Relaxed point defects in AlIn3As2Sb2 (P2221)

Each is one defect in a periodic cell, named by the atoms that it adds and removes. Nearby atoms may have rearranged, and its site needn't be the most stable one. Unless it was free, the lattice is the bulk crystal's, which may come from another functional.

One interstitial Sb atom (Al8As16In24Sb17, charge +2, atomic moments summing to 0.5 μB), loosely relaxed in r2SCAN+rVV10:
65
Lattice="12.4152 0 0 6.2076 0 -12.3649 6.2076 12.3915 0" pbc="T T T"
Sb 17.241 10.704 -11.091
Sb 16.989 4.81 -11.046
Sb 7.664 1.423 -10.917
As 13.925 1.458 -10.912
Sb 10.992 4.736 -10.876
As 20.148 7.61 -10.919
As 13.89 7.668 -10.924
Sb 23.212 10.858 -10.927
In 12.313 9.104 -9.415
In 15.5 0.135 -9.28
In 12.521 2.995 -9.329
In 18.372 3.17 -9.332
In 9.325 6.305 -9.285
In 15.493 6.372 -9.292
In 18.694 9.076 -9.318
In 16.204 12.368 -9.217
As 7.744 0.979 -8.245
As 4.634 1.518 -7.674
Sb 7.652 4.715 -7.713
Sb 13.919 4.744 -7.678
As 10.91 7.685 -7.694
As 17.143 7.684 -7.722
Sb 20.102 10.88 -7.708
Sb 13.784 10.761 -7.639
As 11.178 1.585 -7.539
In 9.434 3.119 -6.226
In 15.619 3.131 -6.168
Al 12.237 6.216 -6.22
Al 18.446 6.212 -6.209
In 9.433 9.286 -6.226
In 15.768 9.293 -6.18
Al 12.127 12.378 -6.154
Al 18.594 12.385 -6.108
Sb 7.663 1.497 -4.757
Sb 13.884 7.748 -4.765
As 10.906 4.739 -4.74
As 17.092 4.76 -4.74
Sb 7.693 7.687 -4.749
As 10.817 10.915 -4.692
As 17.137 10.964 -4.717
Sb 13.941 1.539 -4.629
In 6.182 3.299 -3.171
In 18.599 9.414 -3.175
In 12.399 9.493 -3.162
In 12.398 3.297 -3.117
In 9.315 6.09 -3.134
In 15.505 6.123 -3.141
In 15.505 12.296 -3.138
In 9.308 12.295 -3.044
As 7.685 4.735 -1.565
Sb 10.945 7.722 -1.555
As 7.664 10.874 -1.57
As 13.922 10.914 -1.561
Sb 4.771 1.518 -1.519
Sb 10.903 1.533 -1.54
As 13.916 4.745 -1.527
Sb 4.713 7.711 -1.526
Al 6.427 0.01 -0.07
In 9.085 3.081 -0.088
In 3.09 3.223 -0.078
Al 6.374 6.207 -0.066
Al 12.583 6.217 -0.06
In 9.072 9.232 -0.111
In 15.309 9.248 -0.075
Al 6.206 12.218 -0.14

One interstitial Sb atom (Al8As16In24Sb17, charge -2, atomic moments summing to 0.5 μB), relaxed in r2SCAN+rVV10:
65
Lattice="12.4152 0 0 6.2076 0 -12.3649 6.2076 12.3915 0" pbc="T T T"
In 21.615 9.348 -12.358
In 9.228 3.043 -12.316
In 15.457 3.2 -12.347
Al 12.517 6.189 -12.347
Al 18.71 12.348 -12.071
Sb 17.424 9.835 -11.956
In 14.672 9.905 -11.764
As 7.399 1.666 -11.059
As 14.048 1.559 -10.885
Sb 17.216 4.817 -10.9
Sb 10.978 10.911 -10.873
Sb 11.007 4.596 -10.817
As 13.774 7.636 -10.821
As 20.264 7.654 -10.848
In 14.682 11.968 -9.96
Sb 17.391 12.046 -9.616
In 18.583 9.189 -9.389
In 15.547 0.118 -9.282
In 9.386 6.255 -9.28
In 15.553 6.416 -9.329
In 12.618 2.972 -9.175
In 18.534 3.005 -9.215
In 12.328 9.097 -9.14
Sb 7.725 4.684 -7.666
As 17.183 7.709 -7.703
Sb 20.194 10.832 -7.67
As 4.679 1.484 -7.631
As 11.11 1.536 -7.577
Sb 14.019 4.804 -7.62
As 10.866 7.605 -7.573
Sb 13.776 10.92 -7.554
In 15.747 9.383 -6.29
Al 12.431 0.056 -6.155
In 9.499 3.101 -6.171
Al 18.504 6.217 -6.194
Al 5.969 0.038 -6.088
In 15.717 3.152 -6.133
Al 12.309 6.236 -6.143
In 9.532 9.34 -6.116
Sb 14.013 7.776 -4.757
As 17.168 10.984 -4.779
Sb 7.671 1.55 -4.694
As 4.794 4.745 -4.66
As 10.969 4.768 -4.679
Sb 7.712 7.731 -4.702
Sb 14.034 1.532 -4.612
As 10.964 10.907 -4.57
In 18.569 9.465 -3.165
In 15.502 12.251 -3.173
In 12.489 3.305 -3.097
In 9.308 6.127 -3.064
In 15.559 6.118 -3.123
In 6.232 3.251 -2.994
In 12.583 9.461 -3.035
In 9.37 12.267 -2.984
Sb 10.814 1.622 -1.649
As 7.551 11.004 -1.589
As 14.06 4.684 -1.494
Sb 11.114 7.625 -1.501
Sb 4.726 7.734 -1.489
Sb 4.796 1.442 -1.367
As 7.717 4.777 -1.443
As 13.973 11.036 -1.418
Al 12.394 0.115 -0.169
Al 12.789 6.19 -0.031

In in place of one As atom (Al8As15In25Sb16, charge -2), relaxed in r2SCAN+rVV10:
64
Lattice="12.4152 0 0 6.2076 0 -12.3649 6.2076 12.3915 0" pbc="T T T"
In 21.517 9.232 -12.356
In 9.129 3.142 -12.315
In 15.378 3.116 -12.337
In 15.401 9.363 -12.344
In 7.644 1.381 -10.932
As 13.921 1.468 -10.877
Sb 11.008 4.716 -10.922
As 20.125 7.569 -10.879
As 13.916 7.744 -10.887
Sb 23.265 10.835 -10.914
Sb 17.114 4.708 -10.828
Sb 17.209 10.869 -10.829
In 15.526 0.121 -9.269
In 9.394 0.207 -9.264
In 12.425 2.938 -9.271
In 9.348 6.246 -9.277
In 15.491 6.354 -9.295
In 18.659 9.065 -9.285
In 12.406 9.184 -9.27
In 6.185 2.875 -9.247
Sb 7.663 4.686 -7.672
Sb 13.903 4.711 -7.665
As 10.916 7.673 -7.679
As 17.11 7.668 -7.661
Sb 13.925 10.926 -7.686
Sb 20.108 10.868 -7.674
As 4.617 1.499 -7.604
As 11.011 1.463 -7.6
In 9.477 3.108 -6.221
Al 12.241 6.201 -6.186
Al 18.459 6.184 -6.194
In 9.469 9.297 -6.186
In 15.642 9.315 -6.205
Al 12.211 12.384 -6.219
In 15.605 3.104 -6.115
Al 18.516 12.382 -6.126
Sb 7.667 1.52 -4.774
As 10.914 4.724 -4.694
As 17.121 4.732 -4.69
Sb 7.694 7.679 -4.732
Sb 13.891 7.719 -4.72
As 10.905 10.929 -4.688
As 17.111 10.915 -4.702
Sb 13.89 1.507 -4.599
In 15.464 12.295 -3.152
In 6.238 3.261 -3.107
In 9.323 6.1 -3.095
In 15.509 6.117 -3.118
In 18.632 9.421 -3.143
In 12.404 9.455 -3.096
In 12.387 3.279 -3.033
In 9.364 12.314 -3.027
As 7.71 10.861 -1.562
Sb 10.852 1.484 -1.518
As 7.727 4.74 -1.49
As 13.938 4.769 -1.52
Sb 4.723 7.711 -1.495
Sb 10.923 7.717 -1.469
As 13.923 10.905 -1.502
Sb 4.774 1.567 -1.446
Al 6.284 12.267 -0.12
Al 6.415 6.248 -0.006
Al 12.548 6.15 -0.011
Al 12.595 12.379 -0.006

In in place of one As atom (Al8As15In25Sb16, charge -1, atomic moments summing to 0.5 μB), relaxed in r2SCAN+rVV10:
64
Lattice="12.4152 0 0 6.2076 0 -12.3649 6.2076 12.3915 0" pbc="T T T"
Al 12.559 0.018 -12.359
In 15.384 9.343 -12.352
In 15.392 3.095 -12.344
In 9.083 3.235 -12.346
In 7.67 1.359 -11.009
As 13.919 1.471 -10.875
Sb 10.981 4.73 -10.914
As 20.093 7.618 -10.878
As 13.954 7.691 -10.883
Sb 23.29 10.815 -10.917
Sb 17.195 4.629 -10.841
Sb 17.116 10.935 -10.829
In 15.545 0.117 -9.292
In 12.405 2.937 -9.282
In 9.341 6.303 -9.288
In 15.541 6.288 -9.299
In 12.423 9.135 -9.288
In 18.618 9.126 -9.29
In 6.325 2.898 -9.159
In 9.285 0.166 -9.13
Sb 13.901 4.695 -7.676
As 10.918 7.681 -7.673
As 17.117 7.664 -7.678
Sb 20.113 10.887 -7.684
As 4.67 1.481 -7.639
As 10.975 1.48 -7.603
Sb 7.722 4.739 -7.624
Sb 13.875 10.861 -7.624
In 9.485 3.115 -6.167
In 15.639 3.104 -6.155
Al 12.249 6.202 -6.19
Al 18.451 6.199 -6.188
In 9.462 9.304 -6.188
In 15.665 9.287 -6.192
Al 12.202 12.378 -6.18
Al 18.5 12.384 -6.142
Sb 7.659 1.518 -4.745
As 10.929 4.738 -4.68
As 17.13 4.725 -4.7
Sb 7.698 7.678 -4.735
Sb 13.89 7.722 -4.717
As 10.889 10.925 -4.671
As 17.104 10.919 -4.706
Sb 13.906 1.509 -4.644
In 18.612 9.405 -3.162
In 6.224 3.264 -3.086
In 12.406 3.268 -3.058
In 9.319 6.1 -3.089
In 15.533 6.128 -3.139
In 12.405 9.459 -3.091
In 15.462 12.286 -3.137
In 9.352 12.32 -3.035
As 13.919 4.811 -1.56
As 7.716 10.827 -1.598
Sb 10.88 1.475 -1.525
As 7.737 4.73 -1.481
Sb 4.721 7.711 -1.488
Sb 10.92 7.72 -1.467
As 13.894 10.925 -1.486
Sb 4.724 1.588 -1.431
Al 6.293 12.203 -0.167
Al 6.414 6.233 -0.007
Al 12.553 6.171 -0.016
In 15.301 9.247 -0.004

In in place of one Sb atom (Al8As16In25Sb15, charge -2), relaxed in r2SCAN+rVV10:
64
Lattice="12.4152 0 0 6.2076 0 -12.3649 6.2076 12.3915 0" pbc="T T T"
In 15.361 3.094 -12.36
In 21.552 9.248 -12.354
In 15.401 9.346 -12.357
In 9.165 3.218 -12.218
In 11.03 4.743 -10.969
As 7.677 1.448 -10.894
As 13.951 1.452 -10.853
Sb 17.146 4.682 -10.887
As 13.978 7.698 -10.895
As 20.084 7.653 -10.861
Sb 10.935 10.832 -10.886
Sb 17.166 10.935 -10.875
In 12.297 2.954 -9.376
In 9.386 6.207 -9.386
In 9.298 0.136 -9.27
In 15.54 0.079 -9.279
In 6.207 2.915 -9.266
In 15.512 6.285 -9.27
In 12.413 9.069 -9.271
In 18.606 9.132 -9.274
As 4.696 1.461 -7.654
As 10.923 1.457 -7.655
Sb 13.892 4.63 -7.703
Sb 7.666 4.725 -7.693
As 10.877 7.645 -7.669
As 17.109 7.661 -7.662
Sb 13.887 10.869 -7.683
Sb 20.109 10.874 -7.657
In 9.429 3.103 -6.231
In 15.671 3.119 -6.172
Al 12.284 6.197 -6.233
Al 18.442 6.182 -6.168
In 9.489 9.289 -6.177
In 15.658 9.292 -6.18
Al 12.259 12.39 -6.18
Al 18.45 12.388 -6.177
As 10.925 4.721 -4.77
Sb 7.677 1.527 -4.69
Sb 13.901 1.505 -4.697
As 17.116 4.726 -4.657
Sb 7.681 7.714 -4.707
Sb 13.903 7.692 -4.692
As 10.911 10.937 -4.689
As 17.116 10.922 -4.699
In 9.349 6.081 -3.16
In 12.39 3.276 -3.123
In 12.422 9.468 -3.101
In 18.595 9.454 -3.085
In 9.342 12.317 -3.069
In 15.514 12.289 -3.099
In 6.195 3.257 -3.035
In 15.504 6.078 -3.045
Sb 10.933 1.508 -1.49
As 7.779 4.745 -1.533
As 13.869 4.7 -1.494
Sb 4.749 7.693 -1.466
Sb 10.913 7.722 -1.508
As 7.712 10.927 -1.504
As 13.93 10.913 -1.488
Sb 4.684 1.54 -1.411
Al 6.409 0.031 -0.009
Al 6.447 6.182 -0.004
Al 12.562 6.21 -0.025
Al 6.357 12.365 -0.002

In in place of one Sb atom (Al8As16In25Sb15, charge -1, atomic moments summing to 0.5 μB), relaxed in r2SCAN+rVV10:
64
Lattice="12.4152 0 0 6.2076 0 -12.3649 6.2076 12.3915 0" pbc="T T T"
Al 12.563 12.365 -12.363
In 9.204 3.091 -12.141
As 13.975 1.428 -10.914
Sb 17.146 4.683 -10.886
In 11.065 4.811 -10.935
As 13.987 7.732 -10.901
As 20.07 7.686 -10.86
Sb 10.931 10.833 -10.885
Sb 17.164 10.949 -10.877
As 7.652 1.421 -10.833
In 12.301 2.823 -9.433
In 9.332 6.242 -9.388
In 15.536 0.073 -9.276
In 15.514 6.304 -9.292
In 12.406 9.075 -9.265
In 18.591 9.149 -9.265
In 9.279 0.091 -9.237
In 6.194 2.937 -9.235
Sb 13.818 4.647 -7.796
As 4.677 1.467 -7.658
As 10.902 1.453 -7.654
Sb 7.684 4.723 -7.668
As 10.861 7.646 -7.675
As 17.097 7.665 -7.667
Sb 20.099 10.883 -7.653
Sb 13.866 10.852 -7.646
Al 6.032 0.01 -6.17
In 9.455 3.114 -6.195
In 15.605 3.121 -6.229
Al 12.259 6.187 -6.243
Al 18.435 6.195 -6.179
In 9.476 9.297 -6.176
In 15.657 9.283 -6.163
Al 18.447 12.388 -6.169
Sb 7.676 1.531 -4.693
Sb 13.886 1.522 -4.693
As 10.964 4.715 -4.725
As 17.073 4.728 -4.713
Sb 7.677 7.714 -4.706
Sb 13.894 7.669 -4.7
As 10.9 10.942 -4.681
As 17.115 10.918 -4.693
In 9.359 6.094 -3.164
In 6.178 3.286 -3.085
In 12.449 3.288 -3.053
In 15.516 6.076 -3.05
In 12.418 9.457 -3.118
In 18.613 9.464 -3.078
In 9.323 12.326 -3.073
In 15.519 12.297 -3.103
As 7.774 4.746 -1.562
Sb 10.942 1.508 -1.487
Sb 4.756 7.688 -1.467
Sb 10.934 7.71 -1.506
As 7.721 10.936 -1.493
As 13.938 10.898 -1.512
Sb 4.713 1.55 -1.434
As 13.967 4.699 -1.403
Al 6.412 0.002 -0.043
In 9.164 3.112 -0.023
Al 6.5 6.209 -0.018
Al 12.578 6.208 -0.005
In 15.352 9.252 0.001
In 9.219 9.353 -0.004

One interstitial Al atom (Al17As32In48Sb32, charge +3), relaxed in r2SCAN+rVV10:
129
Lattice="0 12.3915 -12.3649 0 12.3915 12.3649 12.4152 0 -12.3649" pbc="T T T"
In 12.378 15.385 -21.557
As 10.918 13.831 -20.03
In 9.463 9.293 -18.561
In 9.47 15.495 -18.554
Al 12.25 12.402 -18.504
As 10.906 10.913 -17.062
Sb 7.708 13.874 -17.061
As 10.918 17.112 -17.056
In 12.396 3.294 -15.471
In 6.25 9.462 -15.47
In 9.344 18.501 -15.455
In 9.347 12.285 -15.437
Sb 10.946 7.698 -13.864
As 7.726 10.92 -13.851
Sb 4.773 13.89 -13.891
Sb 10.965 13.898 -13.845
As 7.73 17.14 -13.827
Sb 10.959 20.111 -13.814
In 9.201 9.3 -12.381
Al 3.086 12.386 -12.377
In 9.198 15.488 -12.382
Al 6.376 18.608 -12.356
Al 6.379 6.163 -12.341
Al 0.022 12.392 -12.343
Al 6.459 12.393 -12.346
Sb 10.943 4.663 -10.913
As 7.753 7.649 -10.908
Sb 10.953 10.87 -10.879
As 1.569 13.842 -10.942
As 7.748 13.875 -10.877
Sb 10.934 17.071 -10.868
As 7.726 20.06 -10.883
Sb 4.757 10.883 -10.835
Sb 4.766 17.083 -10.848
Sb 10.897 23.242 -10.842
In 9.285 0.11 -9.267
In 3.112 6.246 -9.258
In 9.34 6.277 -9.258
In 9.341 12.487 -9.285
In 6.251 15.314 -9.262
In 9.311 18.692 -9.275
In 6.221 21.518 -9.283
In 12.408 21.495 -9.263
In 6.34 8.977 -9.157
In 3.119 12.498 -9.104
Sb 7.688 4.683 -7.662
As 10.933 7.658 -7.671
Sb 7.686 10.914 -7.661
As 10.917 13.854 -7.672
Sb 7.688 17.094 -7.658
As 4.73 20.042 -7.686
As 10.91 20.044 -7.666
Sb 7.685 23.273 -7.659
As 4.688 7.632 -7.647
Sb 1.445 10.856 -7.632
As 4.752 13.891 -7.627
Sb 1.52 17.103 -7.643
In 3.259 3.091 -6.227
Al 6.064 6.196 -6.161
Al 12.242 6.199 -6.164
In 3.264 9.294 -6.172
In 9.466 9.28 -6.2
Al 12.247 12.391 -6.191
In 3.258 15.492 -6.152
In 9.458 15.484 -6.206
Al 6.037 18.589 -6.168
Al 12.246 18.592 -6.17
In 3.261 21.676 -6.248
Al 6.041 12.386 -6.135
As 4.665 4.743 -4.716
Sb 1.472 7.725 -4.706
Sb 7.704 7.715 -4.687
As 4.697 10.916 -4.684
As 10.898 10.94 -4.702
Sb 1.495 13.9 -4.682
Sb 7.7 13.911 -4.7
As 4.714 17.115 -4.684
As 10.893 17.117 -4.713
Sb 1.539 20.081 -4.718
Sb 7.705 20.091 -4.71
As 4.74 23.263 -4.736
In 6.332 3.407 -3.217
In 12.373 9.395 -3.183
In 3.111 6.142 -3.1
In 0.005 9.478 -3.086
In 6.213 9.469 -3.087
In 3.11 12.282 -3.073
In 9.29 12.281 -3.089
In 6.21 15.649 -3.083
In 0.012 15.66 -3.088
In 3.112 18.453 -3.074
In 9.313 18.478 -3.092
As 1.468 4.786 -1.528
Sb 4.74 7.714 -1.478
As 1.498 10.933 -1.482
As 7.698 10.938 -1.482
Sb 4.74 13.892 -1.48
Sb 10.917 13.923 -1.515
As 1.505 17.118 -1.475
As 7.708 17.126 -1.491
Sb 4.788 20.071 -1.515
As 1.538 23.339 -1.415
In 2.981 3.263 -0.056
Al 0.167 6.227 0.019
In 2.964 9.313 -0.016
In 9.14 9.304 -0.017
Al 0.18 12.391 0.018
Al 6.368 12.391 0.02
In 2.961 15.475 -0.014
In 9.138 15.485 -0.017
Al 0.17 18.56 0.017
In 2.977 21.52 0.01
As 1.523 7.683 1.477
Sb 4.731 10.874 1.487
As 1.516 13.865 1.484
As 7.717 13.864 1.484
Sb 4.728 17.053 1.483
As 1.496 20.015 1.53
In 3.109 6.325 3.078
In 0.02 9.123 3.094
In 3.108 12.494 3.077
In 0.007 15.306 3.085
In 6.217 15.312 3.092
Sb 1.48 10.897 4.694
As 4.712 13.848 4.686
Sb 1.456 17.071 4.708
Al 6.043 12.398 6.172
Sb 1.457 13.941 7.642
In 3.119 12.278 9.109

One interstitial In atom (Al16As32In49Sb32, charge +3), relaxed in r2SCAN+rVV10:
129
Lattice="0 12.3915 -12.3649 0 12.3915 12.3649 12.4152 0 -12.3649" pbc="T T T"
As 10.883 13.837 -20.018
In 9.467 9.292 -18.561
Al 12.251 12.383 -18.55
In 9.455 15.476 -18.534
As 10.903 10.932 -17.074
Sb 7.683 13.909 -17.054
As 10.869 17.106 -17.025
In 6.206 9.474 -15.461
In 9.316 12.292 -15.464
In 9.305 18.496 -15.413
Sb 10.94 7.732 -13.873
As 7.699 10.948 -13.866
Sb 4.751 13.893 -13.867
Sb 10.937 13.91 -13.864
As 7.689 17.136 -13.84
Sb 10.942 20.103 -13.834
Al 6.333 6.2 -12.356
In 9.15 9.311 -12.415
Al 6.379 12.399 -12.355
In 9.174 15.513 -12.386
Al 0.165 12.372 -12.337
Al 6.385 18.601 -12.337
Sb 10.907 4.594 -11.003
As 7.683 7.709 -10.927
Sb 4.729 10.875 -10.901
Sb 10.884 10.937 -10.939
As 1.552 13.846 -10.904
As 7.731 13.879 -10.902
Sb 4.744 17.024 -10.906
Sb 10.931 17.083 -10.882
As 7.728 20.07 -10.878
Sb 10.934 23.26 -10.875
In 9.307 0.067 -9.27
In 3.091 6.311 -9.271
In 9.154 6.288 -9.307
In 6.182 9.124 -9.274
In 3.104 12.454 -9.276
In 9.316 12.55 -9.271
In 0.011 15.187 -9.271
In 6.26 15.322 -9.272
In 9.323 18.703 -9.276
In 6.239 21.514 -9.269
In 3.258 18.671 -9.249
As 4.701 7.666 -7.673
Sb 1.471 10.882 -7.665
Sb 7.674 10.911 -7.711
As 4.763 13.805 -7.716
As 10.923 13.88 -7.671
Sb 7.693 17.098 -7.667
As 10.917 20.058 -7.67
Sb 7.666 4.655 -7.64
As 10.856 7.689 -7.641
As 4.74 20.076 -7.627
Sb 7.676 23.279 -7.645
Sb 1.51 16.982 -7.524
In 3.248 3.114 -6.196
Al 6.032 6.215 -6.186
In 3.256 9.301 -6.196
Al 6.067 12.386 -6.154
Al 12.239 12.443 -6.157
In 9.461 15.501 -6.197
Al 6.077 18.591 -6.162
Al 12.25 18.604 -6.18
In 3.262 21.694 -6.17
Al 12.215 6.214 -6.051
In 9.36 9.425 -6.086
In 3.454 15.316 -6.054
As 4.715 4.73 -4.716
Sb 1.488 7.722 -4.71
Sb 7.687 7.697 -4.683
As 4.699 10.924 -4.703
As 10.928 10.959 -4.667
Sb 1.457 13.928 -4.695
Sb 7.702 13.924 -4.696
As 4.71 17.145 -4.679
As 10.908 17.126 -4.714
Sb 1.487 20.127 -4.678
Sb 7.701 20.115 -4.688
As 4.7 23.322 -4.694
In 0.002 3.297 -3.122
In 6.208 3.287 -3.095
In 3.117 6.102 -3.134
In 0.007 9.481 -3.127
In 6.206 9.492 -3.087
In 12.407 9.476 -3.06
In 3.122 12.308 -3.102
In 9.297 12.313 -3.07
In 0.001 15.691 -3.063
In 6.213 15.663 -3.085
In 3.085 18.484 -3.071
In 9.333 18.488 -3.111
In 3.103 24.68 -3.089
As 1.539 4.723 -1.526
Sb 4.744 7.682 -1.497
As 7.702 10.941 -1.477
As 1.47 10.971 -1.512
Sb 4.733 13.91 -1.482
Sb 10.981 13.917 -1.481
As 1.493 17.142 -1.467
As 7.699 17.169 -1.494
Sb 4.727 20.104 -1.5
As 1.501 23.333 -1.481
In 8.976 15.325 -0.156
Al 0.199 6.212 -0.116
In 3.057 9.423 -0.123
In 2.969 3.082 -0.047
In 9.161 9.306 -0.012
Al 0.173 12.441 0.001
Al 6.346 12.38 0.008
In 2.958 15.504 -0.014
Al 0.164 18.602 0.026
In 2.951 21.685 -0.017
As 1.565 7.696 1.458
Sb 4.729 10.892 1.531
As 7.675 13.825 1.521
As 1.509 13.893 1.483
Sb 4.711 17.083 1.491
As 1.515 20.072 1.484
In 0.006 6.199 3.097
In 0.003 9.347 3.085
In 3.098 12.545 3.088
In 0.007 15.345 3.092
In 6.174 15.324 3.091
In 0.005 21.506 3.093
As 4.702 13.865 4.708
Sb 1.474 17.097 4.706
Sb 1.512 10.948 4.757
Al 6.036 12.403 6.195
Sb 1.495 13.919 7.675

Sb in place of one Al atom (Al15As32In48Sb33, charge +2), relaxed in r2SCAN+rVV10:
128
Lattice="0 12.3915 -12.3649 0 12.3915 12.3649 12.4152 0 -12.3649" pbc="T T T"
In 12.359 15.374 -21.575
As 10.909 13.868 -19.996
In 9.471 9.293 -18.549
Al 12.244 12.396 -18.509
In 9.438 15.508 -18.531
As 10.904 10.917 -17.054
Sb 7.69 13.902 -17.052
As 10.909 17.117 -17.056
In 6.224 9.472 -15.459
In 12.412 15.657 -15.454
In 9.298 18.469 -15.462
In 9.316 12.289 -15.449
Sb 10.944 7.711 -13.849
As 7.71 10.93 -13.848
Sb 4.75 13.893 -13.847
Sb 10.946 13.894 -13.847
As 7.704 17.122 -13.847
Sb 10.948 20.067 -13.85
In 9.169 9.3 -12.373
Sb 0.117 12.389 -12.369
Al 6.39 12.389 -12.351
In 9.167 15.487 -12.385
Al 6.373 18.581 -12.354
Al 6.375 6.199 -12.341
Sb 10.934 4.706 -10.875
As 7.721 7.675 -10.883
Sb 4.744 10.872 -10.874
Sb 10.936 10.875 -10.88
As 7.725 13.865 -10.884
Sb 4.733 17.071 -10.86
Sb 10.933 17.059 -10.88
As 7.72 20.052 -10.877
As 1.573 13.962 -10.799
Sb 10.818 23.183 -10.756
In 3.12 6.277 -9.254
In 9.297 6.312 -9.262
In 6.223 9.11 -9.258
In 9.312 12.49 -9.281
In 6.228 15.309 -9.271
In 9.318 18.679 -9.279
In 6.21 21.512 -9.282
In 9.254 0.191 -9.211
In 3.144 12.443 -9.227
Sb 7.679 4.698 -7.659
As 4.711 7.656 -7.665
As 10.922 7.655 -7.675
Sb 7.68 10.894 -7.668
As 4.72 13.861 -7.662
As 10.917 13.853 -7.682
Sb 1.498 17.098 -7.652
Sb 7.682 17.088 -7.663
As 4.717 20.049 -7.673
As 10.911 20.047 -7.669
Sb 7.686 23.263 -7.661
Sb 1.473 10.892 -7.635
In 3.262 3.104 -6.202
Al 6.04 6.199 -6.166
Al 12.237 6.197 -6.171
In 3.263 9.282 -6.182
In 9.441 9.273 -6.219
Al 6.044 12.387 -6.167
Al 12.245 12.393 -6.196
In 3.254 15.479 -6.184
In 9.47 15.488 -6.213
Al 6.042 18.59 -6.171
Al 12.257 18.593 -6.172
In 3.256 21.688 -6.213
As 4.698 4.721 -4.699
Sb 1.482 7.716 -4.696
Sb 7.693 7.709 -4.697
As 4.698 10.919 -4.697
As 10.903 10.906 -4.734
Sb 1.488 13.906 -4.691
Sb 7.694 13.926 -4.708
As 4.704 17.109 -4.702
As 10.896 17.122 -4.708
Sb 1.513 20.083 -4.716
Sb 7.696 20.101 -4.702
As 4.715 23.296 -4.715
In 12.359 9.404 -3.155
In 9.256 12.205 -3.156
In 0.07 3.327 -3.147
In 6.212 3.279 -3.097
In 3.12 6.108 -3.103
In 6.19 9.449 -3.101
In 0.008 9.472 -3.087
In 3.104 12.278 -3.088
In 6.2 15.658 -3.086
In 3.107 18.459 -3.089
In 9.322 18.496 -3.088
In 3.153 24.724 -3.141
Sb 10.816 13.996 -1.608
As 1.58 23.207 -1.573
As 1.502 4.762 -1.487
Sb 4.734 7.698 -1.474
As 1.499 10.934 -1.482
As 7.683 10.926 -1.487
Sb 4.733 13.894 -1.487
As 1.5 17.117 -1.486
As 7.7 17.14 -1.497
Sb 4.748 20.082 -1.509
In 3.004 3.15 -0.064
In 9.12 9.243 -0.079
Al 0.167 6.22 0.011
In 2.957 9.301 -0.018
Al 0.167 12.391 0.014
Al 6.357 12.391 0.013
In 2.957 15.485 -0.011
Al 0.169 18.56 0.015
In 3.012 21.63 0.046
In 9.114 15.551 0.057
As 1.515 7.678 1.482
Sb 4.724 10.874 1.487
As 1.516 13.863 1.481
As 7.693 13.876 1.487
Sb 4.723 17.07 1.479
As 1.521 20.029 1.488
In 3.106 6.316 3.085
In 0.004 9.124 3.09
In 3.103 12.499 3.088
In 0.014 15.311 3.087
In 6.194 15.335 3.109
In 0.082 21.461 3.144
Sb 1.476 10.888 4.695
As 4.707 13.851 4.696
Sb 1.469 17.076 4.704
Al 6.048 12.404 6.19
Sb 1.483 13.9 7.646
